Relaxed structures: Pbam Ca2SnO4(101) on Pm-3m SrTiO3(110)

1 cell of Ca2SnO4(101) on 3 of SrTiO3(110), with [10-1] along [1-11]; the film is strained by +2.2% and −1.3% in the plane and −0.3% along its normal. The learned potential PET-MAD placed the film on the substrate, for up to three pairs of terminations. DFT then relaxed up to 6 Å on each side of the interface, with the rest of the substrate held and the rest of the film rigid, and the same atoms of each slab alone.

The interface (26 Ca, 115 O, 13 Sn, 21 Sr and 21 Ti atoms), relaxed in r2SCAN+rVV10:
196
Lattice="3.902 5.5182 0 -7.804 5.5182 0 0 0 51.2" pbc="T T F"
O -5.85 4.438 6.812
O -1.948 4.438 6.812
O 1.954 4.438 6.812
O 0.002 2.602 7.718
O -3.9 8.12 7.718
O 0.002 8.12 7.718
Ti -1.95 3.034 7.841
Ti 1.952 3.034 7.841
Ti -1.95 8.552 7.841
Sr 0.002 0.075 7.894
Sr -3.901 5.593 7.894
Sr 0.001 5.593 7.894
O -5.852 6.721 9.131
O -1.95 6.721 9.131
O 1.952 6.721 9.131
O -1.952 3.964 9.391
O 1.951 3.964 9.391
O -1.952 9.482 9.391
O -3.902 5.501 10.626
O 0 5.502 10.626
Ti -5.851 5.583 10.618
Ti -1.949 5.583 10.618
Ti 1.953 5.583 10.618
O -3.902 11.02 10.626
Sr -3.901 2.793 10.665
Sr 0.001 2.793 10.665
Sr -3.901 8.312 10.665
O -1.951 1.38 12.011
O -5.853 4.139 12.011
O -1.951 4.139 12.011
O 1.951 4.139 12.011
O -5.853 6.898 12.011
O -1.951 6.898 12.011
Sr 0 0 13.391
O -3.902 2.759 13.391
Ti -1.951 2.759 13.391
O 0 2.759 13.391
Ti 1.951 2.759 13.391
Sr -3.902 5.518 13.391
Sr 0 5.518 13.391
O -3.902 8.277 13.391
Ti -1.951 8.277 13.391
O -1.951 1.38 14.77
O -5.853 4.139 14.77
O -1.951 4.139 14.77
O 1.951 4.139 14.77
O -5.853 6.898 14.77
O -1.951 6.898 14.77
O 0 0 16.15
Sr -3.902 2.759 16.15
Sr 0 2.759 16.15
Ti -5.853 5.518 16.15
O -3.902 5.518 16.15
Ti -1.951 5.518 16.15
O 0 5.518 16.15
Ti 1.951 5.518 16.15
Sr -3.902 8.277 16.15
O -1.951 1.38 17.529
O -5.853 4.139 17.529
O -1.951 4.139 17.529
O 1.951 4.139 17.529
O -5.853 6.898 17.529
O -1.951 6.898 17.529
Sr 0 0 18.909
O -3.902 2.759 18.909
Ti -1.951 2.759 18.909
O 0 2.759 18.909
Ti 1.951 2.759 18.909
Sr -3.902 5.518 18.909
Sr 0 5.518 18.909
O -3.902 8.277 18.909
Ti -1.951 8.277 18.909
O 1.953 4.147 20.214
O -1.956 1.398 20.325
O -5.833 4.127 20.295
O -1.967 4.153 20.264
O -5.842 6.888 20.285
O -1.948 6.907 20.34
Ti -5.87 5.578 21.614
Sr -3.899 8.275 21.63
O -3.873 10.999 21.635
Sr -0.053 2.778 21.666
O -3.915 5.523 21.674
Ti -1.994 5.482 21.704
O -0.004 5.459 21.696
Ti 1.953 5.534 21.693
Sr 0.03 8.25 21.669
O 2.05 3.974 22.856
O -2.038 4.01 22.974
O -5.878 6.827 23.05
O 1.984 6.705 23.144
O -1.91 9.605 23.08
O -1.942 6.766 23.191
Sr -0.023 5.511 24.238
Sr 0.001 0.112 24.338
O -0.017 2.88 24.295
Ti 1.845 2.868 24.382
Sr -4.05 5.573 24.396
Ti -1.927 8.38 24.397
O -3.841 8.081 24.542
O 0.042 8.052 24.573
Ti -1.995 3.008 24.718
O 2.023 4.372 25.461
O -2.092 4.54 25.542
O -5.997 6.957 25.815
O -1.985 9.431 25.876
O -1.352 1.9 26.447
Ca -4.137 8.735 26.783
Sn 0.491 1.786 27.323
Ca 1.331 5.44 27.37
O -3.774 10.816 27.79
O 1.803 3.161 28.014
O -0.33 7.589 28.039
Ca -5.367 4.077 28.115
O -0.712 4.67 28.14
Ca -2.215 2.93 28.567
O -3.043 7.834 28.65
Sn -1.723 6.29 28.671
O -3.407 5.046 29.156
O 0.117 1.904 29.365
O 1.623 6.016 29.517
Ca -5.043 7.125 29.675
Sn 3.527 5.529 29.928
Ca 0.438 4.057 30.054
O -6.229 5.052 30.213
O -1.357 6.295 30.685
O -4.953 9.186 30.707
O -1.754 3.313 30.873
Ca -2.517 8.396 31.106
Sn -2.872 4.909 31.321
Ca 0.785 6.968 31.463
O -3.985 6.555 31.671
O -0.592 0.569 31.987
O -4.356 3.567 32.058
O 0.622 4.737 32.324
Ca -6.012 5.676 32.514
Sn 2.541 4.225 32.712
Ca -0.61 2.772 32.91
O -3.344 9.229 33.101
O -2.267 4.888 33.367
O -6.013 7.866 33.474
O -2.666 1.919 33.738
Ca -3.469 6.999 33.933
Sn -3.787 3.553 34.129
Ca -0.206 5.622 34.323
O -4.912 5.185 34.517
O 2.338 4.753 34.785
O -1.408 7.737 34.891
O -0.331 3.389 35.156
Ca -3.063 9.847 35.346
Sn 1.588 2.877 35.545
Ca -1.563 1.424 35.742
O -4.298 7.881 35.934
O -3.22 3.54 36.2
O -6.966 6.518 36.306
O 0.282 6.09 36.571
Ca -4.422 5.651 36.765
Sn -0.838 7.723 36.961
Ca -1.159 4.274 37.156
O -1.963 9.355 37.35
O 1.385 3.405 37.617
O -2.361 6.389 37.723
O -1.284 2.041 37.989
Ca -4.016 8.499 38.179
Sn 0.635 1.529 38.377
Ca 1.386 5.594 38.575
O -5.251 6.533 38.766
O -0.271 7.71 39.032
O -4.017 10.688 39.138
O -0.656 4.731 39.375
Ca -5.443 4.287 39.627
Sn -1.773 6.377 39.76
Ca -2.093 2.885 39.958
O -2.918 7.968 40.215
O 0.391 2.078 40.433
O -3.309 4.958 40.365
O 1.632 6.239 40.807
Ca -5.015 7.154 41.026
Sn 3.565 5.735 41.212
Ca 0.406 4.278 41.371
O -6.242 5.21 41.641
O -1.232 6.216 41.816
O -5.012 9.353 41.786
O -1.576 3.367 42.319
Sn -2.89 4.893 42.367
Ca -2.426 8.348 42.584
Ca 0.777 7.002 42.835
O -3.821 6.516 42.961
O -4.213 3.578 43.179
O -0.744 0.723 43.259
O 0.722 4.857 43.736
Sn 2.625 4.152 43.828
Ca -5.772 5.681 43.914
Ca -0.31 2.813 44.14
O -6.028 7.884 44.298
O -3.318 9.497 44.389

The strained slab of Pbam Ca2SnO4(101) alone (26 Ca, 52 O and 13 Sn atoms), relaxed in r2SCAN+rVV10:
91
Lattice="3.902 5.5182 0 -7.804 5.5182 0 0 0 30.72" pbc="T T F"
O -1.313 1.778 6.516
O 1.389 3.39 6.62
Ca -4.326 8.469 6.771
Ca 1.135 5.597 7.006
Sn 0.544 1.602 7.08
O -5.359 6.428 7.174
O -3.883 10.553 7.645
O -0.417 7.688 7.739
O -0.818 4.759 7.939
Ca -5.403 4.275 8.073
Ca -2.201 2.914 8.33
Sn -1.748 6.376 8.537
O -3.051 7.905 8.58
O 0.37 1.921 9.112
O -3.398 5.06 9.09
O 1.609 6.06 9.261
Ca -5.032 6.996 9.529
Sn 3.508 5.535 9.693
Ca 0.375 4.121 9.877
O -6.264 5.036 10.097
O -1.321 6.312 10.531
O -5.026 9.195 10.463
O -1.716 3.302 10.689
Ca -2.537 8.39 10.947
Sn -2.858 4.896 11.148
Ca 0.811 6.979 11.281
O -3.975 6.546 11.524
O -0.624 0.571 11.764
O -4.361 3.567 11.873
O 0.617 4.738 12.139
Ca -6.016 5.677 12.329
Sn 2.536 4.225 12.527
Ca -0.615 2.772 12.725
O -3.349 9.229 12.916
O -2.272 4.888 13.183
O -6.018 7.867 13.289
O -2.671 1.92 13.553
Ca -3.474 7 13.748
Sn -3.792 3.553 13.944
Ca -0.211 5.623 14.138
O -4.917 5.185 14.333
O 2.333 4.753 14.6
O -1.413 7.737 14.706
O -0.336 3.39 14.971
Ca -3.068 9.847 15.161
Sn 1.583 2.877 15.36
Ca -1.568 1.425 15.557
O -4.302 7.881 15.749
O -3.225 3.54 16.015
O -6.971 6.519 16.121
O 0.277 6.09 16.386
Ca -4.427 5.652 16.581
Sn -0.843 7.724 16.776
Ca -1.164 4.275 16.971
O -1.968 9.356 17.165
O 1.38 3.405 17.432
O -2.366 6.389 17.538
O -1.289 2.042 17.804
Ca -4.021 8.499 17.994
Sn 0.63 1.529 18.192
Ca 1.381 5.595 18.39
O -5.256 6.533 18.581
O -0.276 7.711 18.848
O -4.022 10.689 18.954
O -0.661 4.731 19.19
Ca -5.448 4.288 19.442
Sn -1.778 6.378 19.576
Ca -2.098 2.885 19.773
O -2.923 7.969 20.031
O 0.386 2.078 20.248
O -3.314 4.959 20.18
O 1.627 6.24 20.622
Ca -5.019 7.155 20.841
Sn 3.56 5.735 21.027
Ca 0.401 4.279 21.186
O -6.247 5.21 21.457
O -1.237 6.216 21.632
O -5.017 9.353 21.601
O -1.581 3.368 22.134
Sn -2.895 4.893 22.182
Ca -2.431 8.348 22.399
Ca 0.772 7.003 22.65
O -3.826 6.517 22.776
O -4.218 3.579 22.994
O -0.748 0.723 23.074
Sn 2.62 4.152 23.643
O 0.717 4.857 23.551
Ca -5.777 5.681 23.729
Ca -0.315 2.813 23.955
O -6.033 7.885 24.113
O -3.323 9.497 24.204
